Relaxed structures from a DFT study of interstitial O next to interstitial O in HfO2 (P21/c)

They can include metastable forms, forms that only their symmetry keeps from distorting, and reference structures, such as a clean host or a free molecule. Many lattices were held, and may come from another functional. Learned potentials proposed many of the starting structures, and made any amorphous part.

A supercell with the defect (32 Hf and 66 O atoms, charge +2), relaxed in r2SCAN:
98
Lattice="1.7293 0 -10.4475 9.3624 0 5.2101 -5.1136 -10.3633 0.0068" pbc="T T T"
O -1.419 -8.511 -9.569
Hf -2.515 -10.124 -8.918
O -0.729 -5.992 -8.679
O 4.1 -1.257 -8.352
O 1.004 -9.044 -7.941
O 1.053 -3.836 -7.934
O 1.547 -6.521 -7.736
O 1.495 -1.318 -7.697
O -1.712 -9.53 -7.052
O 3.386 -4.268 -7.077
Hf -0.031 -5.392 -6.768
Hf 5.078 -5.396 -6.755
Hf 5.129 -0.222 -6.669
Hf -2.878 -8.038 -6.307
Hf 2.179 -7.982 -6.326
Hf 2.18 -2.802 -6.313
Hf 7.305 -2.805 -6.327
O -1.173 -6.936 -6.044
O 3.886 -6.885 -6.026
O 3.89 -1.701 -5.983
O 5.736 -3.911 -5.358
O 0.621 -9.103 -5.304
O 5.706 -9.124 -5.337
O 0.61 -3.933 -5.326
O 1.114 -6.443 -5.131
O 6.203 -6.429 -5.14
O 1.11 -1.263 -5.074
O 6.233 -1.254 -5.117
O 2.97 -3.562 -4.481
O -2.174 -8.644 -4.393
O 2.932 -8.639 -4.432
O 8.011 -3.422 -4.414
Hf 4.645 -7.559 -4.153
Hf -0.461 -7.562 -4.144
Hf -0.475 -2.365 -4.13
Hf 4.652 -2.395 -4.137
Hf 9.712 -2.362 -4.096
Hf 1.734 -5.025 -3.779
Hf -3.366 -10.15 -3.676
Hf 1.768 -10.135 -3.69
Hf 6.886 -4.969 -3.739
O 3.475 -6.064 -3.364
O -1.599 -6.04 -3.425
O 3.514 -0.803 -3.445
O 8.574 -0.844 -3.417
O 0.179 -9.015 -2.694
O 5.306 -9.034 -2.729
O 0.249 -3.86 -2.69
O 5.337 -3.892 -2.736
O 5.851 -6.559 -2.524
O 0.718 -6.494 -2.505
O 0.603 -1.308 -2.481
O 5.795 -1.345 -2.522
O 2.983 -2.83 -2.262
O 2.5 -9.466 -1.801
O 7.611 -4.339 -1.808
O 2.661 -4.177 -1.802
O -2.639 -9.57 -1.726
Hf 4.289 -0.119 -1.574
Hf 4.399 -5.485 -1.527
Hf -0.905 -5.437 -1.514
Hf 9.333 -0.199 -1.513
Hf 1.356 -7.949 -1.061
Hf 6.467 -2.803 -1.113
Hf 1.057 -2.759 -1.031
O 3.07 -1.942 -1.049
O -2.053 -6.96 -0.837
O 3.042 -6.801 -0.784
O 8.173 -1.731 -0.821
O -0.226 -9.083 -0.108
O 4.879 -9.103 -0.109
O 4.886 -3.955 -0.119
O -0.329 -3.938 -0.088
O 5.322 -1.285 0.04
O 5.416 -6.465 0.095
O 0.24 -6.425 0.104
O 0.204 -1.273 0.136
O 2.065 -3.49 0.686
O 2.077 -8.629 0.809
O 7.173 -3.449 0.808
O 2.86 -0.591 0.859
Hf -1.345 -7.56 1.097
Hf 3.798 -7.546 1.094
Hf 3.851 -2.503 1.051
Hf 0.847 -10.15 1.495
Hf 0.891 -4.969 1.532
Hf 6.039 -4.989 1.53
O 2.612 -6.049 1.812
O 7.686 -0.859 1.769
O 4.434 -9.014 2.507
O 4.458 -3.859 2.489
O 4.933 -6.512 2.71
O 4.871 -1.334 2.68
O 1.587 -9.493 3.389
O 6.752 -4.333 3.425
Hf 8.408 -0.178 3.669
Hf 5.555 -7.988 4.142
O 7.295 -1.727 4.402

A supercell with the defect (32 Hf and 66 O atoms, charge +2), relaxed in HSE06:
98
Lattice="1.7293 0 -10.4475 9.3624 0 5.2101 -5.1136 -10.3633 0.0068" pbc="T T T"
O -1.411 -8.527 -9.584
Hf -2.516 -10.123 -8.916
O -0.744 -6.01 -8.662
O 4.098 -1.253 -8.351
O 1.011 -9.047 -7.95
O 1.061 -3.839 -7.939
O 1.535 -6.519 -7.729
O 1.481 -1.318 -7.689
O -1.708 -9.519 -7.064
O 3.392 -4.26 -7.09
Hf -0.038 -5.391 -6.769
Hf 5.072 -5.397 -6.752
Hf 5.122 -0.223 -6.668
Hf -2.876 -8.038 -6.307
Hf 2.181 -7.981 -6.326
Hf 2.185 -2.805 -6.311
Hf 7.308 -2.805 -6.326
O -1.183 -6.921 -6.029
O 3.873 -6.87 -6.007
O 3.883 -1.693 -5.972
O 5.745 -3.91 -5.363
O 0.628 -9.1 -5.313
O 5.713 -9.125 -5.343
O 0.618 -3.933 -5.331
O 1.105 -6.442 -5.123
O 6.19 -6.432 -5.13
O 1.098 -1.265 -5.065
O 6.22 -1.254 -5.115
O 2.941 -8.655 -4.45
O 2.974 -3.573 -4.495
O -2.17 -8.649 -4.406
O 8.02 -3.439 -4.431
Hf 4.637 -7.557 -4.151
Hf -0.466 -7.561 -4.146
Hf -0.481 -2.363 -4.129
Hf 4.642 -2.392 -4.14
Hf 9.702 -2.362 -4.092
Hf 1.736 -5.023 -3.782
Hf -3.359 -10.149 -3.678
Hf 1.772 -10.136 -3.691
Hf 6.886 -4.966 -3.737
O -1.61 -6.055 -3.408
O 8.559 -0.862 -3.397
O 3.519 -0.793 -3.448
O 3.463 -6.074 -3.344
O 0.187 -9.018 -2.7
O 5.312 -9.035 -2.736
O 0.263 -3.86 -2.69
O 5.343 -3.894 -2.738
O 5.838 -6.557 -2.514
O 0.708 -6.493 -2.499
O 0.592 -1.309 -2.471
O 5.787 -1.344 -2.519
O 3.004 -2.824 -2.246
O 2.508 -9.45 -1.819
O 7.623 -4.317 -1.826
O 2.677 -4.14 -1.81
O -2.633 -9.562 -1.738
Hf 4.293 -0.112 -1.586
Hf 4.393 -5.486 -1.523
Hf -0.911 -5.441 -1.514
Hf 9.328 -0.199 -1.511
Hf 1.362 -7.947 -1.059
Hf 6.468 -2.802 -1.111
O 3.082 -1.982 -1.091
Hf 1.046 -2.758 -1.023
O -2.065 -6.945 -0.821
O 3.035 -6.791 -0.768
O 8.158 -1.711 -0.799
O -0.215 -9.082 -0.115
O 4.89 -9.103 -0.116
O 4.894 -3.954 -0.119
O -0.327 -3.937 -0.093
O 5.303 -1.287 0.042
O 5.403 -6.465 0.102
O 0.229 -6.425 0.11
O 0.189 -1.279 0.143
O 2.062 -3.492 0.679
O 2.087 -8.644 0.792
O 7.184 -3.466 0.791
O 2.83 -0.631 0.863
Hf -1.352 -7.559 1.096
Hf 3.794 -7.547 1.096
Hf 3.846 -2.509 1.052
Hf 0.847 -10.149 1.494
Hf 0.894 -4.97 1.536
Hf 6.043 -4.988 1.533
O 2.602 -6.062 1.829
O 7.672 -0.875 1.787
O 4.444 -9.016 2.501
O 4.466 -3.859 2.484
O 4.922 -6.51 2.719
O 4.86 -1.331 2.684
O 1.597 -9.473 3.369
O 6.762 -4.316 3.408
Hf 8.399 -0.177 3.667
Hf 5.556 -7.991 4.144
O 7.279 -1.707 4.421

A supercell with the defect (32 Hf and 66 O atoms, charge +2), relaxed in PBEsol:
98
Lattice="1.7293 0 -10.4475 9.3624 0 5.2101 -5.1136 -10.3633 0.0068" pbc="T T T"
O -1.415 -8.507 -9.575
Hf -2.542 -10.1 -8.924
O -0.73 -5.995 -8.675
O 4.095 -1.24 -8.404
O 1.007 -9.041 -7.938
O 1.057 -3.835 -7.936
O 1.549 -6.521 -7.738
O 1.506 -1.318 -7.707
O -1.708 -9.535 -7.064
O 3.39 -4.267 -7.076
Hf -0.028 -5.4 -6.769
Hf 5.083 -5.397 -6.758
Hf 5.134 -0.224 -6.663
Hf -2.873 -8.047 -6.308
Hf 2.179 -7.988 -6.329
Hf 2.174 -2.804 -6.319
Hf 7.306 -2.811 -6.326
O -1.172 -6.939 -6.042
O 3.883 -6.881 -6.026
O 3.89 -1.701 -5.991
O 5.74 -3.91 -5.356
O 0.625 -9.109 -5.307
O 5.704 -9.113 -5.34
O 0.617 -3.937 -5.33
O 1.113 -6.447 -5.13
O 6.202 -6.423 -5.143
O 1.114 -1.266 -5.081
O 6.229 -1.257 -5.111
O 2.979 -3.57 -4.49
O -2.159 -8.66 -4.406
O 2.934 -8.637 -4.433
O 8.024 -3.426 -4.419
Hf 4.644 -7.546 -4.157
Hf -0.456 -7.564 -4.138
Hf -0.468 -2.362 -4.127
Hf 4.651 -2.394 -4.126
Hf 9.727 -2.36 -4.108
Hf 1.725 -5.028 -3.782
Hf -3.37 -10.144 -3.675
Hf 1.77 -10.134 -3.688
Hf 6.888 -4.963 -3.742
O 3.476 -6.056 -3.364
O -1.596 -6.046 -3.417
O 3.494 -0.831 -3.422
O 8.58 -0.847 -3.417
O 0.187 -9.017 -2.697
O 5.301 -9.031 -2.73
O 0.265 -3.855 -2.696
O 5.34 -3.894 -2.734
O 5.858 -6.565 -2.53
O 0.723 -6.497 -2.506
O 0.603 -1.297 -2.491
O 5.795 -1.347 -2.522
O 2.933 -2.91 -2.278
O -2.624 -9.532 -1.752
O 2.506 -9.474 -1.8
O 7.616 -4.343 -1.812
O 2.669 -4.207 -1.798
Hf 4.282 -0.145 -1.567
Hf 4.412 -5.497 -1.524
Hf -0.887 -5.428 -1.51
Hf 9.338 -0.21 -1.512
Hf 1.354 -7.962 -1.066
Hf 6.472 -2.809 -1.116
Hf 1.107 -2.736 -1.04
O 3.011 -1.793 -0.875
O -2.053 -6.939 -0.828
O 3.051 -6.816 -0.791
O 8.18 -1.738 -0.822
O -0.23 -9.088 -0.108
O 4.885 -9.107 -0.108
O 4.892 -3.956 -0.121
O -0.302 -3.931 -0.088
O 5.355 -1.287 0.045
O 5.425 -6.469 0.097
O 0.247 -6.426 0.102
O 0.217 -1.255 0.127
O 2.093 -3.501 0.69
O 2.079 -8.632 0.805
O 7.183 -3.456 0.802
O 2.913 -0.524 0.898
Hf 3.878 -2.497 1.044
Hf -1.338 -7.551 1.094
Hf 3.8 -7.543 1.091
Hf 0.85 -10.144 1.494
Hf 0.893 -4.962 1.526
Hf 6.047 -4.986 1.533
O 2.612 -6.051 1.812
O 7.684 -0.864 1.772
O 4.432 -9.011 2.505
O 4.47 -3.863 2.492
O 4.936 -6.511 2.707
O 4.862 -1.335 2.684
O 1.593 -9.492 3.386
O 6.768 -4.323 3.421
Hf 8.414 -0.182 3.668
Hf 5.561 -7.983 4.136
O 7.294 -1.721 4.406

A supercell with the defect (32 Hf and 66 O atoms, charge +2), relaxed in RPBE:
98
Lattice="1.7293 0 -10.4475 9.3624 0 5.2101 -5.1136 -10.3633 0.0068" pbc="T T T"
O -1.44 -8.473 -9.539
Hf -2.544 -10.102 -8.918
O -0.696 -5.954 -8.715
O 4.097 -1.245 -8.406
O 0.99 -9.04 -7.933
O 1.044 -3.829 -7.926
O 1.565 -6.526 -7.744
O 1.515 -1.316 -7.709
O 3.377 -4.283 -7.058
O -1.725 -9.556 -7.035
Hf -0.024 -5.396 -6.768
Hf 5.085 -5.393 -6.763
Hf 5.136 -0.221 -6.667
Hf -2.873 -8.041 -6.306
Hf 2.178 -7.985 -6.327
Hf 2.173 -2.798 -6.317
Hf 7.308 -2.807 -6.33
O -1.146 -6.971 -6.076
O 3.904 -6.911 -6.059
O 3.903 -1.714 -6.004
O 5.731 -3.911 -5.357
O 0.61 -9.112 -5.298
O 5.69 -9.116 -5.332
O 0.602 -3.937 -5.319
O 6.217 -6.418 -5.154
O 1.128 -6.443 -5.139
O 1.129 -1.266 -5.082
O 6.25 -1.253 -5.122
O 2.98 -3.568 -4.486
O -2.179 -8.631 -4.373
O 2.91 -8.602 -4.399
O 7.994 -3.385 -4.38
Hf 4.647 -7.551 -4.159
Hf -0.454 -7.566 -4.138
Hf -0.467 -2.368 -4.125
Hf 4.663 -2.398 -4.134
Hf 9.724 -2.362 -4.103
Hf 1.726 -5.03 -3.78
Hf -3.37 -10.15 -3.67
Hf 1.768 -10.135 -3.686
Hf 6.892 -4.97 -3.747
O -1.568 -6.007 -3.454
O 8.607 -0.805 -3.454
O 3.494 -6.037 -3.39
O 3.51 -0.817 -3.445
O 0.173 -9.01 -2.691
O 5.285 -9.026 -2.719
O 0.242 -3.856 -2.687
O 5.338 -3.891 -2.736
O 5.876 -6.568 -2.541
O 0.739 -6.498 -2.51
O 0.614 -1.301 -2.494
O 5.81 -1.349 -2.529
O 2.928 -2.923 -2.278
O 2.482 -9.507 -1.764
O 7.591 -4.385 -1.773
O 2.645 -4.23 -1.775
O -2.644 -9.561 -1.723
Hf 4.28 -0.142 -1.565
Hf 4.419 -5.494 -1.531
Hf -0.889 -5.427 -1.511
Hf 9.338 -0.204 -1.51
Hf 1.352 -7.956 -1.064
Hf 6.474 -2.807 -1.119
Hf 1.093 -2.738 -1.032
O -2.029 -6.979 -0.864
O 3.013 -1.804 -0.892
O 8.207 -1.775 -0.859
O 3.065 -6.833 -0.815
O -0.241 -9.089 -0.103
O 4.87 -9.109 -0.099
O 4.88 -3.961 -0.122
O -0.322 -3.936 -0.076
O 5.365 -1.285 0.037
O 5.443 -6.467 0.088
O 0.259 -6.424 0.095
O 0.222 -1.249 0.129
O 2.082 -3.495 0.703
O 2.058 -8.602 0.84
O 7.155 -3.418 0.839
O 2.913 -0.496 0.888
Hf 3.875 -2.497 1.044
Hf -1.339 -7.558 1.093
Hf 3.802 -7.547 1.091
Hf 0.851 -10.149 1.494
Hf 0.89 -4.968 1.528
Hf 6.045 -4.991 1.529
O 7.71 -0.828 1.735
O 2.631 -6.027 1.784
O 4.417 -9.011 2.515
O 4.457 -3.862 2.493
O 4.953 -6.517 2.697
O 4.879 -1.339 2.674
O 1.563 -9.533 3.424
O 6.739 -4.364 3.457
Hf 8.415 -0.178 3.668
Hf 5.559 -7.981 4.136
O 7.325 -1.764 4.366
